Relaxed structures: Pm-3m SrMg(100) on Fm-3m SrS(100)

1 cell of SrMg(100) on 1 of SrS(100), with [001] along [011]; the film is strained by +1.9% and +1.9% in the plane and −2.4% along its normal. The learned potential PET-MAD placed the film on the substrate, for up to three pairs of terminations. DFT then relaxed up to 6 Å on each side of the interface, with the rest of the substrate held and the rest of the film rigid, and the same atoms of each slab alone.

The interface (3 Mg, 6 S and 9 Sr atoms), relaxed in r2SCAN+rVV10:
18
Lattice="4.2603 0 0 0 4.2603 0 0 0 40.96" pbc="T T F"
S 0.004 0.003 6.575
Sr 2.134 2.133 6.621
Sr 0.005 0.004 9.563
S 2.133 2.134 9.578
S 0 0 12.585
Sr 2.13 2.13 12.585
Sr 0 0 15.598
S 2.13 2.13 15.598
Sr 2.13 2.128 18.595
S 0 4.258 18.631
S 2.13 2.126 21.564
Sr 4.26 4.256 21.663
Mg 2.13 2.122 24.122
Sr 0 4.251 26.192
Mg 2.131 2.119 28.226
Sr 0.001 4.249 30.212
Mg 2.128 2.114 32.231
Sr 4.256 4.247 34.272

The strained slab of Pm-3m SrMg(100) alone (3 Mg and 3 Sr atoms), relaxed in r2SCAN+rVV10:
6
Lattice="4.2603 0 0 0 4.2603 0 0 0 24" pbc="T T F"
Mg 2.128 2.11 7.053
Sr 4.259 4.241 8.971
Mg 2.13 2.11 10.938
Sr 0.001 4.24 12.973
Mg 2.127 2.105 14.992
Sr 4.256 4.239 17.033

The interface (3 Mg, 6 S and 9 Sr atoms), relaxed in r2SCAN+rVV10:
18
Lattice="4.2603 0 0 0 4.2603 0 0 0 43.2" pbc="T T F"
S 0.004 0.003 7.556
Sr 2.134 2.133 7.601
Sr 0.005 0.004 10.543
S 2.133 2.134 10.559
S 0 0 13.565
Sr 2.13 2.13 13.565
Sr 0 0 16.578
S 2.13 2.13 16.578
Sr 2.128 2.129 19.583
S 4.258 4.259 19.59
S 2.127 2.128 22.584
Sr 4.256 4.258 22.584
Sr 2.123 2.127 25.607
Mg 4.252 4.257 27.576
Sr 2.121 2.126 29.648
Mg 4.251 4.256 31.63
Sr 2.119 2.127 33.685
Mg 4.249 4.255 35.617

The strained slab of Pm-3m SrMg(100) alone (3 Mg and 3 Sr atoms), relaxed in r2SCAN+rVV10:
6
Lattice="4.2603 0 0 0 4.2603 0 0 0 24" pbc="T T F"
Sr 2.104 2.129 6.969
Mg 4.233 4.254 9.014
Sr 2.108 2.122 11.022
Mg 4.238 4.25 13.043
Sr 2.107 2.122 15.098
Mg 4.236 4.249 17.03
